Relaxed structures: amorphous Ge25Se48Te27

A learned potential made each cell by melting and quenching, and DFT then relaxed it at 0 K.

A cell of the glass, with its volume free (Ge25Se48Te27), relaxed in r2SCAN+rVV10:
100
Lattice="14.8644 0 0 0 14.8644 0 0 0 14.8644" pbc="T T T"
Se 7.908 7.127 0.036
Se 10.272 3.003 0.071
Se 3.47 10.444 0.104
Te 6.489 2.128 0.24
Te 9.481 13.78 0.243
Se 13.043 5.879 0.426
Se 6.75 10.732 0.768
Se 1.963 4.832 1.173
Se 4.434 7.598 1.322
Se 13.892 2.474 1.381
Se 10.226 9.975 1.441
Te 2.574 1.063 1.596
Te 5.173 0.158 1.701
Ge 8.67 11.784 1.661
Ge 14.554 4.711 1.811
Te 11.416 14.162 2.141
Ge 2.401 6.823 2.314
Ge 2.432 10.277 2.254
Se 1.3 12.352 2.345
Se 0.775 8.556 2.37
Te 6.508 4.686 2.819
Se 8.46 1.585 2.883
Ge 4.863 7.973 3.647
Ge 9.439 14.442 3.798
Se 8.083 12.498 3.852
Se 4.132 10.225 4.016
Ge 2.119 0.622 4.114
Te 11.694 3.052 4.077
Se 14.587 5.38 4.121
Te 7.232 7.023 4.225
Te 12.797 7.145 4.299
Ge 7.12 2.726 4.457
Se 3.237 6.468 4.529
Se 13.208 11.112 4.458
Ge 0.298 12.441 4.464
Se 14.72 14.779 4.515
Te 10.678 5.44 5.14
Te 3.892 13.815 5.183
Se 2.139 2.668 5.336
Se 5.695 0.879 5.541
Te 9.818 9.186 5.556
Se 10.138 14.631 6.045
Ge 10.419 2.106 6.117
Te 1.498 9.405 6.338
Se 1.758 11.994 6.326
Se 8.317 3.258 6.456
Ge 12.821 11.064 6.815
Se 10.452 11.12 7.093
Se 5.27 4.172 7.351
Te 1.497 5.602 7.483
Se 13.401 13.299 7.455
Te 2.169 1.513 7.583
Ge 4.756 1.85 7.608
Te 12.619 4.994 7.555
Te 8.988 7.51 7.619
Te 14.229 9.267 8.086
Te 11.431 2.574 8.452
Te 4.916 11.265 8.67
Ge 3.657 5.107 8.856
Se 10.875 8.217 9.215
Se 7.263 10.537 9.264
Te 14.787 4.364 9.367
Te 6.199 0.762 9.482
Se 4.294 7.295 9.51
Ge 12.572 13.516 9.634
Te 10.174 14.586 9.583
Ge 4.985 13.419 10.146
Se 14.047 0.366 10.355
Te 11.384 5.988 10.393
Se 7.085 3.891 10.463
Se 3.142 3.525 10.552
Se 2.748 14.219 10.573
Se 7.88 7.274 10.925
Se 1.898 10.484 10.888
Se 12.585 11.718 11.14
Ge 5.606 7.242 11.504
Se 14.025 7.855 11.488
Ge 6.98 10.678 11.638
Ge 5.181 3.75 11.797
Te 1 6.072 11.784
Se 10.43 0.521 11.988
Ge 1.787 12.544 11.975
Se 6.345 12.95 12.062
Ge 12.795 0.943 12.275
Se 13.397 3.225 12.491
Se 5.16 9.376 12.453
Te 8.713 3.622 12.616
Ge 0.673 9.315 12.585
Se 9.134 10.387 12.634
Ge 14.259 12.578 12.643
Se 11.051 6.937 12.79
Ge 8.809 6.244 12.876
Se 4.827 1.824 13.143
Se 4.955 5.674 13.164
Se 2.063 7.748 13.618
Se 14.364 10.707 14.121
Se 13.603 14.413 14.05
Te 3.1 12.844 14.217
Ge 12.455 3.64 14.668
Ge 8.512 9.406 14.719

A cell of the glass, with its volume free (Ge25Se48Te27), relaxed in r2SCAN+rVV10:
100
Lattice="14.9474 0 0 0 14.9474 0 0 0 14.9474" pbc="T T T"
Ge 0.711 4.637 0.235
Se 5.805 5.051 0.384
Ge 6.971 7.124 0.558
Se 5.539 13.591 0.613
Se 13.648 11.133 0.783
Te 5.203 1.104 1.003
Se 1.452 13.95 1.09
Se 12.215 2.904 1.255
Se 9.201 6.878 1.385
Te 10.572 13.7 1.379
Te 12.575 7.132 1.524
Se 2.553 4.715 1.702
Ge 13.621 4.759 1.692
Se 6.051 9.013 1.702
Te 0.121 8.155 2.173
Ge 14.669 12.766 2.203
Se 8.887 3.267 3.144
Ge 1.214 6.024 3.192
Se 10.831 10.097 3.237
Ge 8.791 5.625 3.395
Ge 9.833 12.263 3.395
Se 13.3 14.351 3.35
Se 7.48 11.934 3.486
Te 11.251 2.567 3.603
Se 14.462 4.55 3.946
Ge 6.851 8.45 3.886
Se 0.571 11.408 3.967
Te 6.328 5.902 4.145
Te 0.497 0.618 4.171
Se 3.445 1.99 4.416
Se 3.85 13.108 4.402
Ge 9.283 8.796 4.53
Te 3.059 7.115 4.595
Se 6.768 0.614 4.885
Se 10.306 6.663 4.9
Ge 1.554 13.285 5.011
Ge 7.737 13.442 5.307
Se 10.095 13.644 5.336
Se 5.465 9.613 5.433
Ge 4.526 0.128 5.496
Se 3.929 3.45 6.222
Se 9.32 9.723 6.731
Ge 1.991 6.773 6.932
Te 12.255 4.144 6.987
Se 0.613 8.679 6.991
Ge 7.08 10.346 7.03
Se 10.226 2.582 7.124
Se 0.646 4.869 7.174
Se 13.52 0.776 7.305
Se 12.711 11.906 7.254
Se 1.538 12.879 7.35
Se 6.851 12.699 7.365
Te 8.298 4.216 7.568
Te 2.156 2.747 7.898
Ge 14.268 13.531 7.934
Te 3.984 0.199 8.111
Se 3.841 7.469 8.278
Te 6.17 1.979 8.493
Se 12.202 8.543 8.862
Te 5.186 5.441 8.984
Te 9.549 6.235 9.031
Ge 14.558 8.461 9.132
Se 6.606 9.669 9.246
Ge 12.665 10.82 9.381
Te 4.365 10.956 9.358
Te 11.839 4.876 9.607
Ge 13.28 0.946 9.671
Se 14.919 10.561 10.199
Se 14.596 2.867 10.277
Se 0.454 6.57 10.298
Se 14.394 13.874 10.295
Te 7.55 0.618 10.42
Te 11.014 1.05 10.955
Te 3.169 9.217 11.08
Te 10.935 11.811 11.068
Te 9.523 9.517 11.386
Te 4.135 4.882 11.474
Se 6.6 12.982 11.941
Se 8.069 4.15 12.159
Ge 14.298 6.671 12.42
Se 2.882 13.089 12.494
Ge 7.053 2.032 12.563
Ge 14.001 2.917 12.592
Se 13.25 8.779 12.759
Ge 3.762 10.913 12.949
Se 12.751 4.92 13.033
Ge 6.227 5.392 12.993
Se 6.157 10.893 13.041
Te 12.642 0.783 13.13
Se 6.932 7.675 13.178
Te 4.554 2.045 13.448
Te 10.897 8.248 13.501
Se 14.113 12.14 13.665
Se 1.282 6.437 13.753
Se 0.909 2.567 14.021
Se 8.502 0.911 14.086
Ge 7.432 13.715 14.076
Ge 1.47 12.382 14.258
Te 9.324 11.986 14.604
Se 2.506 10.344 14.903

A cell of the glass, with its volume free (Ge25Se48Te27), relaxed in r2SCAN+rVV10:
100
Lattice="14.9038 0 0 0 14.9038 0 0 0 14.9038" pbc="T T T"
Ge 3.076 4.875 0.057
Se 6.883 10.983 0.245
Se 0.998 12.223 0.397
Se 8.09 14.709 0.416
Se 3.814 7.057 0.647
Ge 4.531 11.009 0.648
Te 13.254 1.486 0.683
Ge 13.837 11.053 0.709
Se 4.604 3.229 0.784
Se 9.806 4.36 0.94
Se 4.204 13.366 0.88
Se 7.448 7.564 1.048
Se 1.011 4.238 1.063
Se 12.122 12.632 1.277
Ge 7.597 5.182 1.371
Se 11.439 7.826 1.37
Te 14.668 6.387 1.671
Ge 9.289 8.294 2.365
Te 10.494 0.005 2.707
Te 3.506 9.796 2.692
Te 9.012 10.855 2.713
Se 14.138 10.051 2.833
Se 14.381 1.507 3.009
Te 8.529 2.251 3.338
Se 6.867 4.487 3.448
Ge 12.591 11.77 3.468
Te 10.928 3.639 3.983
Te 13.805 5.223 4.089
Se 6.376 12.558 4.083
Ge 12.579 0.407 4.173
Ge 4.173 11.782 4.234
Se 4.915 1.436 4.263
Se 2.359 13.281 4.298
Se 9.009 7.054 4.359
Te 4.128 6.645 4.491
Se 10.682 10.922 4.629
Se 13.591 13.276 5.005
Ge 6.172 14.736 5.126
Se 13.172 7.429 5.183
Te 3.007 4.298 5.392
Se 0.921 9.764 5.604
Ge 10.862 7.299 5.808
Se 8.385 0.198 5.939
Te 1.744 7.321 5.898
Te 11.975 2.13 6.051
Se 4.3 10.413 6.387
Ge 2.756 14.202 6.438
Se 6.7 4.066 7.022
Te 1.667 1.576 7.104
Se 10.572 5.397 7.236
Se 7.827 11.258 7.322
Se 5.05 14.213 7.327
Ge 2.058 10.689 7.424
Se 10.616 8.999 7.474
Ge 4.403 4.234 7.613
Ge 8.63 13.474 7.651
Ge 5.614 11.869 7.772
Se 10.965 13.2 7.818
Se 1.518 12.92 7.981
Se 3.844 6.236 8.822
Ge 10.191 7.103 8.871
Te 3.497 2.243 9.05
Te 14.039 7.072 9.082
Ge 7.572 4.654 9.153
Se 13.527 11.247 9.262
Se 7.822 7.022 9.374
Se 2.259 9.42 9.385
Se 13.628 0.148 9.527
Se 9.452 3.231 9.504
Se 7.76 14.418 9.68
Ge 14.787 9.326 9.897
Te 11.141 14.748 9.875
Se 4.973 11.496 9.961
Ge 14.266 13.058 10.687
Se 6.065 3.756 10.807
Ge 4.555 5.573 10.986
Te 11.71 6.942 10.963
Ge 6.936 12.534 10.96
Se 1.623 13.253 11.449
Te 8.198 10.352 11.551
Se 5.423 7.535 11.968
Te 9.43 2.969 12.085
Te 2.578 4.53 12.369
Se 1.487 7.337 12.408
Te 0.464 9.819 12.443
Se 5.536 13.691 12.498
Te 12.06 3.026 12.673
Te 9.269 7.081 12.702
Se 13.154 13.124 12.803
Te 9.511 14.057 13.258
Ge 3.582 8.014 13.384
Se 3.619 10.377 13.44
Te 10.022 11.362 13.416
Ge 0.454 13.707 13.52
Se 12.798 5.243 13.885
Te 13.153 9.124 13.943
Te 0.636 1.342 14.086
Se 6.394 4.098 14.474
Ge 10.717 6.191 14.629
Ge 6.33 13.287 14.682

A cell of the glass, with its volume free (Ge25Se48Te27), relaxed in r2SCAN+rVV10:
100
Lattice="14.9247 0 0 0 14.9247 0 0 0 14.9247" pbc="T T T"
Se 2.814 12.645 0.014
Ge 1.35 5.264 0.14
Se 13.899 12.072 0.38
Te 7.211 1.569 0.703
Se 8.214 9.273 0.785
Ge 4.808 13.711 0.801
Te 12.198 5.191 0.929
Ge 6.075 10.374 0.885
Te 0.707 7.618 0.962
Se 11.437 7.643 0.969
Ge 1.812 14.414 1.251
Se 4.855 8.548 1.755
Te 11.959 0.529 1.852
Se 3.793 0.61 1.94
Te 0.935 3.424 1.93
Se 4.781 5.013 1.925
Ge 13.448 13.372 2.33
Se 5.964 12.268 2.354
Te 10.652 10.787 2.552
Te 8.959 4.428 2.946
Ge 2.892 4.413 3.285
Se 0.661 13.906 3.269
Ge 0.177 6.927 3.4
Te 11.824 8.213 3.471
Te 12.892 5.399 3.747
Se 8.761 14.643 3.767
Te 8.519 7.006 4.006
Se 12.456 11.96 3.967
Ge 10.935 0.557 4.248
Te 6.72 3.306 4.178
Se 14.423 9.093 4.17
Te 5.399 9.173 4.194
Te 3.513 11.204 4.338
Se 2.128 6.225 4.646
Se 3.608 2.672 4.764
Te 8.464 10.236 5.056
Se 10.929 2.717 5.261
Te 2.004 9.414 5.771
Se 5.646 13.801 5.871
Ge 7.769 14.906 5.922
Se 12.102 14.37 6.032
Se 10.673 10.067 6.376
Se 8.753 6.582 6.517
Te 12.925 6.42 6.604
Te 7.49 2.483 6.668
Ge 3.446 3.724 6.903
Ge 10.807 7.747 7.031
Se 4.733 5.712 7.091
Ge 11.604 1.478 7.165
Se 1.108 3.74 7.326
Te 6.749 9.915 7.29
Te 13.758 11.458 7.33
Se 8.908 13.357 7.372
Ge 6.69 12.502 7.582
Se 0.97 14.702 7.795
Ge 1.092 10.386 8.015
Se 13.183 2.754 8.375
Se 4.127 2.096 8.481
Ge 1.762 1.853 8.648
Se 0.261 8.303 8.79
Se 10.064 1.164 8.995
Ge 4.418 6.111 9.443
Se 10.855 8.372 9.364
Te 2.932 11.647 9.364
Te 12.644 11.678 9.808
Se 4.073 8.452 9.85
Ge 11.429 2.858 9.963
Se 10.029 4.768 9.975
Se 13.84 5.637 9.989
Te 5.999 13.183 10.034
Ge 0.368 14.415 10.077
Se 12.902 14.173 10.213
Se 2.429 5.302 10.427
Ge 11.633 6.428 10.431
Ge 1.894 7.627 10.374
Se 6.33 5.185 10.477
Te 8.396 12.118 10.804
Se 1.061 1.629 10.907
Se 1.457 12.6 11.2
Te 7.347 2.017 11.346
Se 7.634 8.257 11.508
Se 12.586 2.447 11.986
Ge 14.213 6.388 12.227
Te 9.274 0.414 12.488
Ge 6.384 6.485 12.507
Se 0.843 8.187 12.473
Ge 7.582 10.383 12.579
Se 11.98 7.051 12.712
Se 0.149 4.413 13.22
Se 4.173 3.234 13.329
Se 4.348 7.164 13.506
Ge 6.532 3.082 13.606
Se 5.467 10.925 13.551
Te 13.966 13.929 13.555
Te 10.664 2.488 13.654
Se 7.594 5.187 14.076
Se 9.281 10.73 14.205
Se 6.568 14.419 14.278
Ge 3.766 5.142 14.666
Se 0.411 0.841 14.775

A cell of the glass, with its volume free (Ge25Se48Te27), relaxed in r2SCAN+rVV10:
100
Lattice="14.7382 0 0 0 14.7382 0 0 0 14.7382" pbc="T T T"
Ge 5.309 14.701 0.292
Te 12.494 8.435 0.373
Se 2.372 12.698 0.614
Te 6.45 5.672 0.923
Te 2.97 7.938 0.906
Ge 11.585 4.561 0.954
Se 10.453 6.624 1.124
Ge 0.458 14.053 1.118
Te 11.824 0.335 1.231
Se 4.552 2.055 1.159
Te 5.423 10.557 1.177
Se 0.747 1.602 1.588
Te 3.943 5.567 1.942
Te 6.409 13.053 2.011
Ge 7.451 2.203 2.356
Se 14.328 6.777 2.526
Ge 2.835 1.388 2.671
Te 10.421 11.184 2.683
Te 2.238 9.829 2.838
Se 14.523 12.587 2.878
Ge 12.209 13.114 2.911
Se 9.373 0.634 2.977
Te 8.082 5.052 3.208
Te 6.409 9.16 3.286
Te 11.892 3.596 3.353
Se 3.058 14.107 3.865
Ge 12.743 5.914 4.107
Ge 0.546 8.317 4.114
Se 6.271 1.422 4.442
Se 2.847 2.951 4.458
Se 10.895 7.371 4.465
Ge 8.333 0.466 5.08
Ge 10.141 12.012 5.13
Te 6.297 4.775 5.243
Te 4.363 8.736 5.201
Se 13.847 9.877 5.211
Se 11.897 13.607 5.229
Ge 2.313 0.901 5.592
Te 1.896 6.711 5.654
Se 8.056 12.962 5.845
Se 0.053 0.851 5.998
Ge 11.952 8.71 6.082
Te 14.101 5.548 6.333
Te 6.432 7.279 6.392
Se 9.186 2.175 6.536
Se 10.362 10.333 6.843
Se 2.218 11.649 6.889
Se 3.665 0.527 7.5
Se 12.302 2.653 7.825
Se 12.484 7.303 8.001
Se 5.83 10.998 7.969
Se 6.29 2.664 8.303
Ge 2.135 13.623 8.278
Ge 10.387 1.408 8.43
Se 9.22 5.317 8.432
Te 14.419 14.409 8.524
Se 10.801 13.851 8.64
Ge 3.573 10.932 8.701
Se 0.722 3.633 9.031
Se 3.71 5.274 9.344
Se 2.875 8.724 9.27
Se 10.84 8.55 9.48
Te 13.803 10.758 9.514
Ge 7.976 3.68 9.632
Se 7.041 8.025 9.702
Ge 13.307 3.195 9.885
Ge 4.986 3.426 10.131
Ge 9.136 6.979 10.131
Ge 6.723 11.688 10.055
Se 8.982 11.043 10.25
Se 3.116 12.678 10.244
Se 7.006 14.043 10.176
Ge 9.282 13.387 10.448
Se 9.465 2.067 10.513
Ge 1.868 4.774 10.746
Se 12.276 5.044 11.016
Te 14.138 12.952 11.078
Te 3.575 1.619 11.346
Se 6.715 4.325 11.529
Te 12.884 9.095 11.527
Ge 2.758 8.423 11.638
Se 13.334 1.664 11.702
Ge 6.383 8.599 11.893
Se 5.5 10.807 11.932
Te 0.773 6.783 11.971
Se 10.319 13.968 12.49
Se 4.6 7.192 12.578
Se 2.502 3.517 12.658
Te 9.467 6.425 12.669
Ge 12.454 3.545 12.871
Se 2.31 10.271 13.03
Se 8.272 8.587 13.343
Te 14.424 10.405 13.64
Se 3.593 13.752 13.647
Te 11.304 10.454 13.658
Se 7.188 0.728 13.814
Se 10.448 3.146 14.107
Te 8.506 13.256 14.184
Se 13.462 14.037 14.262
Se 13.716 4.56 14.604

A cell of the glass, with its volume free (Ge25Se48Te27), relaxed in r2SCAN+rVV10:
100
Lattice="14.9241 0 0 0 14.9241 0 0 0 14.9241" pbc="T T T"
Se 3.595 6.472 0.079
Se 5.337 14.69 0.439
Se 5.335 10.67 0.501
Se 3.135 2.683 0.563
Se 14.177 3.835 0.733
Se 1.886 12.731 0.681
Te 10.568 2.837 1.023
Se 9.734 14.377 0.996
Ge 12.868 5.799 1.099
Se 6.531 3.716 1.309
Te 10.586 8.72 1.548
Ge 3.324 11.117 1.682
Se 10.766 5.151 2.058
Ge 4.239 7.408 2.156
Se 2.436 9.046 2.403
Se 14.029 7.24 2.569
Te 6.534 8.521 2.652
Ge 5.251 14.02 2.85
Se 11.552 10.491 3.11
Se 7.213 12.853 3.332
Ge 8.919 14.506 3.256
Se 7.666 6.434 3.544
Se 8.444 1.864 3.618
Se 3.608 12.515 3.612
Se 4.652 1.152 3.845
Se 3.874 5.711 3.788
Se 0.859 3.872 3.929
Se 12.555 1.467 3.953
Te 13.913 5.631 4.556
Se 10.434 13.476 4.77
Ge 5.918 5.873 5.017
Te 11.098 7.074 5.004
Te 0.164 11.835 5.014
Ge 6.616 1.596 5.129
Ge 14.473 2.294 5.088
Ge 10.711 9.642 5.207
Se 8.339 9.914 5.231
Se 1.258 0.731 5.394
Ge 11.548 0.378 5.824
Se 6.864 14.54 6.415
Te 6.279 3.769 6.538
Ge 0.202 13.904 6.579
Se 14.22 8.344 6.735
Se 13.323 3.438 6.849
Se 5.68 7.493 6.761
Te 2.476 4.335 7.009
Ge 7.898 8.376 6.986
Ge 0.702 10.258 7.011
Se 10.135 1.847 7.113
Se 11.244 10.907 7.144
Se 2.942 9.49 7.192
Te 9.724 6.505 7.322
Se 13 14.472 7.505
Ge 8.431 0.414 7.998
Te 3.838 0.324 8.245
Ge 12.916 9.622 8.244
Ge 0.241 3.95 8.267
Te 6.854 11.733 8.665
Te 1.784 13.48 8.659
Se 14.676 11.1 9.022
Se 7.854 9.463 9.124
Te 9.255 13.337 9.345
Se 7.055 1.798 9.398
Se 3.532 4.311 9.355
Se 14.344 5.836 9.513
Te 3.622 10.2 9.541
Se 0.403 1.991 9.607
Ge 2.766 2.1 9.815
Te 7.507 5.769 9.928
Te 12.051 4.846 10.01
Se 10.941 0.574 10.352
Te 8.821 3.359 10.395
Te 11.943 8.539 10.418
Se 10.819 10.742 10.985
Te 2.642 8.572 11.512
Se 3.463 1.387 11.981
Te 12.444 2.942 11.97
Te 12.713 12.267 12.043
Se 3.929 12.451 12.224
Se 0.462 14.014 12.329
Te 1.336 4.792 12.408
Se 5.292 4.258 12.538
Ge 6.959 5.961 12.482
Te 8.529 9.213 12.612
Te 11.064 14.373 12.613
Te 0.585 9.968 12.679
Se 7.524 12.939 13.028
Se 7.96 1.68 13.131
Se 6.209 8.104 13.072
Ge 1.786 12.208 13.293
Ge 1.965 2.509 13.432
Ge 13.867 4.589 13.398
Se 8.983 5.459 13.644
Se 12.825 6.712 13.827
Ge 5.405 12.596 14.042
Te 0.039 0.822 14.137
Ge 7.783 14.747 14.569
Ge 8.364 3.456 14.716
Ge 4.704 4.349 14.841
Te 9.094 10.55 14.911
